Relaxed structures: R-3m PtCoO2(0001) on Im-3m Na(111)

13 cells of PtCoO2(0001) on 3 of Na(111), with [7-5-20] along [1-21]; the film is strained by +0.9% and +0.9% in the plane and −0.1% along its normal. The learned potential PET-MAD placed the film on the substrate, for up to three pairs of terminations. DFT then relaxed up to 6 Å on each side of the interface, with the rest of the substrate held and the rest of the film rigid, and the same atoms of each slab alone.

The interface (26 Co, 30 Na, 52 O and 26 Pt atoms), relaxed in r2SCAN+rVV10:
134
Lattice="0 10.2471 0 -8.8743 -5.1236 0 0 0 34.56" pbc="T T F"
Na -5.908 0.001 6.768
Na -8.866 5.125 6.768
Na -2.95 5.125 6.768
Na -5.917 -3.412 7.956
Na -2.959 1.712 7.956
Na -0.001 6.835 7.956
Na -2.96 -1.707 8.938
Na -5.918 3.417 8.938
Na -0.002 3.417 8.938
Na -5.919 -0.001 10.242
Na -0.003 -0.001 10.242
Na -2.961 5.123 10.242
Na -5.919 -3.417 11.491
Na -2.961 1.707 11.491
Na -0.003 6.83 11.491
Na -6.091 3.186 12.719
Na -2.721 8.453 12.669
Na -0.034 3.625 12.796
Na -3.37 5.035 13.427
Na -8.735 -4.912 13.479
Na -5.584 -0.25 13.528
Na -4.238 2.539 16.217
Na -3.074 -0.277 16.287
Na -0.88 1.781 16.295
Na -8.415 3.183 16.315
Na -1.62 4.787 16.302
Na -6.752 -2.43 16.361
Na -7.327 0.382 16.392
Na -6.036 4.951 16.371
Na -3.758 7.054 16.38
O -8.307 -2.851 17.906
O -3.52 -1.668 17.934
O -6.255 -0.881 17.893
O -1.494 0.301 17.905
O -4.186 1.075 17.897
O -6.949 1.91 17.883
O -2.155 3.055 17.871
O -4.882 3.842 17.904
O -7.633 4.632 17.889
O -0.102 5.03 17.905
O -2.828 5.804 17.92
O -5.557 6.605 17.855
O -0.824 7.777 17.936
Co -7.171 -4.04 18.879
Co -5.116 -2.06 18.886
Co -7.847 -1.275 18.891
Co -3.07 -0.093 18.915
Co -5.795 0.7 18.869
Co -8.538 1.489 18.891
Co -1.023 1.875 18.903
Co -3.745 2.66 18.89
Co -6.485 3.454 18.884
Co -1.699 4.628 18.907
Co -4.426 5.415 18.885
Co -2.383 7.39 18.905
Co -0.352 9.364 18.885
O -8.754 -4.428 19.841
O -6.71 -2.466 19.835
O -4.674 -0.488 19.844
O -7.383 0.305 19.836
O -2.613 1.487 19.849
O -5.341 2.268 19.836
O -8.08 3.065 19.841
O -0.563 3.449 19.848
O -3.297 4.237 19.845
O -6.027 5.03 19.834
O -3.989 6.995 19.842
O -1.246 6.201 19.853
O -1.932 8.97 19.855
Pt -8.752 -4.429 21.831
Pt -6.708 -2.462 21.828
Pt -4.667 -0.49 21.832
Pt -7.387 0.301 21.828
Pt -2.612 1.484 21.835
Pt -5.342 2.268 21.828
Pt -8.075 3.06 21.83
Pt -0.562 3.452 21.834
Pt -3.296 4.239 21.833
Pt -6.026 5.028 21.827
Pt -1.246 6.207 21.836
Pt -3.983 6.997 21.831
Pt -1.929 8.97 21.836
O -8.757 -4.43 23.827
O -6.709 -2.46 23.827
O -4.661 -0.489 23.827
O -7.392 0.299 23.827
O -2.613 1.482 23.827
O -5.344 2.27 23.827
O -8.074 3.058 23.827
O -0.565 3.452 23.827
O -3.296 4.24 23.827
O -6.026 5.029 23.827
O -1.248 6.211 23.827
O -3.978 6.999 23.827
O -1.931 8.97 23.827
Co -8.302 -2.854 24.779
Co -3.524 -1.671 24.779
Co -6.255 -0.883 24.779
Co -1.476 0.299 24.779
Co -4.207 1.087 24.779
Co -6.937 1.876 24.779
Co -2.159 3.058 24.779
Co -4.889 3.846 24.779
Co -7.62 4.635 24.779
Co -0.111 5.029 24.779
Co -2.841 5.817 24.779
Co -5.572 6.605 24.779
Co -0.793 7.787 24.779
O -7.164 -4.036 25.706
O -5.117 -2.065 25.706
O -7.847 -1.277 25.706
O -3.069 -0.095 25.706
O -5.799 0.693 25.706
O -8.53 1.482 25.706
O -1.021 1.876 25.706
O -3.751 2.664 25.706
O -6.482 3.452 25.706
O -1.703 4.635 25.706
O -4.434 5.423 25.706
O -2.386 7.393 25.706
O -0.338 9.364 25.706
Pt -7.162 -4.016 27.795
Pt -5.114 -2.045 27.795
Pt -7.845 -1.257 27.795
Pt -3.066 -0.075 27.795
Pt -5.797 0.714 27.795
Pt -8.527 1.502 27.795
Pt -1.018 1.896 27.795
Pt -3.749 2.684 27.795
Pt -6.479 3.472 27.795
Pt -1.701 4.655 27.795
Pt -4.431 5.443 27.795
Pt -2.384 7.414 27.795
Pt -0.336 9.384 27.795

The strained slab of R-3m PtCoO2(0001) alone (26 Co, 52 O and 26 Pt atoms), relaxed in r2SCAN+rVV10:
104
Lattice="0 10.2471 0 -8.8743 -5.1236 0 0 0 23.04" pbc="T T F"
O -8.3 -2.855 6.605
O -3.522 -1.673 6.605
O -6.253 -0.885 6.605
O -1.474 0.298 6.605
O -4.205 1.086 6.605
O -6.935 1.874 6.605
O -2.157 3.056 6.605
O -4.887 3.845 6.605
O -7.618 4.633 6.605
O -0.109 5.027 6.605
O -2.84 5.815 6.605
O -5.57 6.603 6.605
O -0.792 7.786 6.605
Co -7.163 -4.038 7.477
Co -5.115 -2.067 7.477
Co -7.845 -1.279 7.477
Co -3.067 -0.096 7.477
Co -5.798 0.692 7.477
Co -8.528 1.48 7.477
Co -1.019 1.874 7.477
Co -3.75 2.663 7.477
Co -6.48 3.451 7.477
Co -1.702 4.633 7.477
Co -4.432 5.421 7.477
Co -2.384 7.391 7.477
Co -0.337 9.362 7.477
O -8.756 -4.432 8.468
O -6.708 -2.462 8.468
O -4.66 -0.491 8.468
O -7.391 0.297 8.468
O -2.612 1.48 8.467
O -5.343 2.268 8.468
O -8.073 3.056 8.468
O -0.564 3.45 8.468
O -3.295 4.239 8.468
O -6.026 5.027 8.468
O -1.247 6.209 8.468
O -3.978 6.997 8.468
O -1.93 8.968 8.467
Pt -8.756 -4.433 10.446
Pt -6.708 -2.462 10.446
Pt -4.66 -0.492 10.446
Pt -7.391 0.297 10.446
Pt -2.612 1.479 10.446
Pt -5.343 2.267 10.446
Pt -8.073 3.055 10.446
Pt -0.564 3.45 10.446
Pt -3.295 4.238 10.446
Pt -6.025 5.026 10.446
Pt -1.247 6.208 10.446
Pt -3.977 6.997 10.446
Pt -1.93 8.967 10.446
O -8.757 -4.433 12.449
O -6.709 -2.463 12.449
O -4.661 -0.492 12.449
O -7.392 0.296 12.449
O -2.613 1.478 12.449
O -5.344 2.267 12.449
O -8.075 3.055 12.449
O -0.566 3.449 12.449
O -3.296 4.237 12.449
O -6.027 5.026 12.449
O -1.248 6.208 12.449
O -3.979 6.996 12.449
O -1.931 8.967 12.449
Co -8.303 -2.857 13.4
Co -3.524 -1.675 13.4
Co -6.255 -0.886 13.4
Co -1.476 0.296 13.4
Co -4.207 1.084 13.4
Co -6.937 1.873 13.4
Co -2.159 3.055 13.4
Co -4.889 3.843 13.4
Co -7.62 4.631 13.4
Co -0.111 5.025 13.4
Co -2.842 5.814 13.4
Co -5.572 6.602 13.4
Co -0.794 7.784 13.4
O -7.165 -4.039 14.327
O -5.117 -2.069 14.327
O -7.847 -1.28 14.327
O -3.069 -0.098 14.327
O -5.799 0.69 14.327
O -8.53 1.478 14.327
O -1.021 1.873 14.327
O -3.751 2.661 14.327
O -6.482 3.449 14.327
O -1.704 4.631 14.327
O -4.434 5.42 14.327
O -2.386 7.39 14.327
O -0.338 9.361 14.327
Pt -7.162 -4.019 16.417
Pt -5.114 -2.048 16.417
Pt -7.845 -1.26 16.417
Pt -3.066 -0.078 16.417
Pt -5.797 0.71 16.417
Pt -8.527 1.499 16.417
Pt -1.018 1.893 16.417
Pt -3.749 2.681 16.417
Pt -6.48 3.469 16.417
Pt -1.701 4.652 16.417
Pt -4.432 5.44 16.417
Pt -2.384 7.41 16.417
Pt -0.336 9.381 16.417

The interface (26 Co, 30 Na, 52 O and 26 Pt atoms), relaxed in r2SCAN+rVV10:
134
Lattice="0 10.2471 0 -8.8743 -5.1236 0 0 0 35.84" pbc="T T F"
Na -5.908 0.001 6.99
Na -8.866 5.125 6.99
Na -2.95 5.125 6.99
Na -5.917 -3.412 8.179
Na -2.959 1.712 8.179
Na -0.001 6.835 8.179
Na -2.96 -1.707 9.161
Na -5.918 3.417 9.161
Na -0.002 3.417 9.161
Na -5.919 -0.001 10.465
Na -0.003 -0.001 10.465
Na -2.961 5.123 10.465
Na -5.919 -3.417 11.714
Na -2.961 1.707 11.714
Na -0.003 6.83 11.714
Na -5.944 3.311 12.931
Na -0.094 3.472 12.904
Na -2.863 8.571 12.904
Na -8.784 -5.023 13.758
Na -5.897 -0.162 13.759
Na -3.131 5.202 13.786
Na -6.2 5.189 16.541
Na -0.646 5.217 16.462
Na -6.427 -1.915 16.648
Na -3.258 0.063 16.556
Na -6.116 1.572 16.654
Na -0.549 1.736 16.689
Na -3.519 3.435 16.703
Na -3.371 7.158 16.717
Na -0.071 8.609 16.673
Pt -1.603 0.295 18.938
Pt -4.277 1.409 18.899
Pt -1.974 3.067 18.936
Pt -5.195 3.974 18.947
Pt -7.824 4.947 18.921
Pt -5.577 6.735 18.911
Pt -8.166 -2.515 18.967
Pt -3.787 -1.431 18.968
Pt -6.315 -0.415 18.956
Pt -7.339 2.189 18.979
Pt -2.973 5.598 18.952
Pt -1.218 7.736 18.965
Pt -0.153 5.184 19.124
O -8.42 -2.696 21.136
O -3.66 -1.512 21.126
O -6.38 -0.713 21.133
O -1.615 0.451 21.12
O -4.338 1.249 21.126
O -7.082 2.044 21.141
O -2.285 3.197 21.131
O -5.034 3.998 21.129
O -7.756 4.797 21.121
O -2.981 5.946 21.12
O -5.701 6.758 21.126
O -0.944 7.939 21.129
O -0.252 5.18 21.172
Co -7.293 -3.881 22.069
Co -5.253 -1.909 22.066
Co -7.968 -1.126 22.082
Co -3.206 0.064 22.067
Co -5.927 0.861 22.071
Co -8.671 1.649 22.083
Co -1.151 2.022 22.068
Co -3.883 2.816 22.067
Co -6.622 3.614 22.072
Co -1.849 4.775 22.079
Co -4.573 5.573 22.068
Co -2.533 7.543 22.064
Co -0.478 9.517 22.062
O -6.838 -2.305 23.037
O -2.07 -1.127 23.031
O -4.797 -0.329 23.034
O -7.523 0.461 23.039
O -0.015 0.841 23.033
O -2.745 1.635 23.034
O -5.478 2.432 23.036
O -8.216 3.218 23.036
O -0.697 3.598 23.039
O -3.434 4.391 23.036
O -6.162 5.186 23.036
O -1.396 6.365 23.037
O -4.119 7.152 23.032
Pt -6.842 -2.306 25.034
Pt -2.064 -1.123 25.034
Pt -4.794 -0.335 25.034
Pt -7.525 0.453 25.034
Pt -0.016 0.847 25.034
Pt -2.746 1.635 25.034
Pt -5.477 2.424 25.034
Pt -8.207 3.212 25.034
Pt -0.698 3.606 25.034
Pt -3.429 4.394 25.034
Pt -6.16 5.183 25.034
Pt -1.381 6.365 25.034
Pt -4.112 7.153 25.034
O -6.836 -2.307 27.004
O -2.057 -1.125 27.004
O -4.788 -0.336 27.004
O -7.519 0.452 27.004
O -0.009 0.846 27.004
O -2.74 1.634 27.004
O -5.471 2.422 27.004
O -8.201 3.211 27.004
O -0.692 3.605 27.004
O -3.423 4.393 27.004
O -6.153 5.181 27.004
O -1.375 6.364 27.004
O -4.105 7.152 27.004
Co -8.43 -2.702 27.991
Co -3.652 -1.52 27.991
Co -6.382 -0.731 27.991
Co -1.604 0.451 27.991
Co -4.334 1.239 27.991
Co -7.065 2.027 27.991
Co -2.287 3.21 27.991
Co -5.017 3.998 27.991
Co -7.747 4.786 27.991
Co -0.239 5.18 27.991
Co -2.969 5.969 27.991
Co -5.7 6.757 27.991
Co -0.921 7.939 27.991
O -7.293 -3.886 28.851
O -5.245 -1.915 28.851
O -7.975 -1.127 28.851
O -3.197 0.056 28.851
O -5.927 0.844 28.851
O -8.658 1.632 28.851
O -1.149 2.026 28.851
O -3.88 2.814 28.851
O -6.61 3.603 28.851
O -1.832 4.785 28.851
O -4.562 5.573 28.851
O -2.514 7.544 28.851
O -0.466 9.515 28.851

The strained slab of R-3m PtCoO2(0001) alone (26 Co, 52 O and 26 Pt atoms), relaxed in r2SCAN+rVV10:
104
Lattice="0 10.2471 0 -8.8743 -5.1236 0 0 0 23.04" pbc="T T F"
Pt -8.455 -2.7 6.65
Pt -3.676 -1.518 6.65
Pt -1.629 0.452 6.65
Pt -7.09 2.029 6.65
Pt -0.263 5.182 6.65
Pt -5.724 6.758 6.65
Pt -6.407 -0.73 6.65
Pt -4.359 1.241 6.65
Pt -2.311 3.211 6.65
Pt -5.042 4 6.65
Pt -7.772 4.788 6.65
Pt -2.994 5.97 6.65
Pt -0.946 7.941 6.65
O -8.442 -2.701 8.683
O -3.664 -1.519 8.683
O -6.394 -0.731 8.683
O -1.616 0.451 8.683
O -4.346 1.24 8.683
O -7.077 2.028 8.683
O -2.298 3.21 8.683
O -5.029 3.999 8.683
O -7.759 4.787 8.683
O -0.25 5.181 8.683
O -2.981 5.969 8.683
O -5.712 6.757 8.683
O -0.933 7.94 8.683
Co -7.304 -3.884 9.637
Co -5.256 -1.913 9.637
Co -7.987 -1.125 9.636
Co -3.208 0.057 9.637
Co -5.939 0.846 9.636
Co -8.669 1.634 9.637
Co -1.16 2.028 9.636
Co -3.891 2.816 9.636
Co -6.621 3.604 9.636
Co -1.843 4.787 9.637
Co -4.574 5.575 9.637
Co -2.526 7.546 9.636
Co -0.478 9.516 9.636
O -6.849 -2.307 10.598
O -2.07 -1.125 10.598
O -4.801 -0.337 10.598
O -7.531 0.451 10.598
O -0.022 0.845 10.598
O -2.753 1.634 10.598
O -5.483 2.422 10.598
O -8.214 3.21 10.598
O -0.705 3.604 10.598
O -3.435 4.392 10.598
O -6.166 5.181 10.598
O -1.388 6.363 10.598
O -4.118 7.151 10.598
Pt -6.846 -2.308 12.6
Pt -2.067 -1.126 12.6
Pt -4.798 -0.338 12.6
Pt -7.529 0.451 12.6
Pt -0.02 0.845 12.6
Pt -2.75 1.633 12.6
Pt -5.481 2.421 12.6
Pt -8.211 3.21 12.6
Pt -0.702 3.604 12.6
Pt -3.433 4.392 12.6
Pt -6.163 5.18 12.6
Pt -1.385 6.362 12.6
Pt -4.115 7.151 12.6
O -6.84 -2.309 14.57
O -2.061 -1.127 14.57
O -4.792 -0.339 14.57
O -7.522 0.449 14.57
O -0.013 0.843 14.57
O -2.744 1.632 14.57
O -5.474 2.42 14.57
O -8.205 3.208 14.57
O -0.696 3.602 14.57
O -3.426 4.391 14.57
O -6.157 5.179 14.57
O -1.379 6.361 14.57
O -4.109 7.149 14.57
Co -8.434 -2.705 15.556
Co -3.655 -1.522 15.556
Co -6.386 -0.734 15.556
Co -1.608 0.448 15.556
Co -4.338 1.237 15.556
Co -7.069 2.025 15.556
Co -2.29 3.207 15.556
Co -5.021 3.996 15.556
Co -7.751 4.784 15.556
Co -0.242 5.178 15.556
Co -2.973 5.966 15.556
Co -5.703 6.754 15.556
Co -0.925 7.937 15.556
O -7.296 -3.888 16.416
O -5.249 -1.917 16.416
O -7.979 -1.129 16.416
O -3.201 0.053 16.416
O -5.931 0.841 16.416
O -8.662 1.63 16.416
O -1.153 2.024 16.416
O -3.883 2.812 16.416
O -6.614 3.6 16.416
O -1.835 4.783 16.416
O -4.566 5.571 16.416
O -2.518 7.541 16.416
O -0.47 9.512 16.416
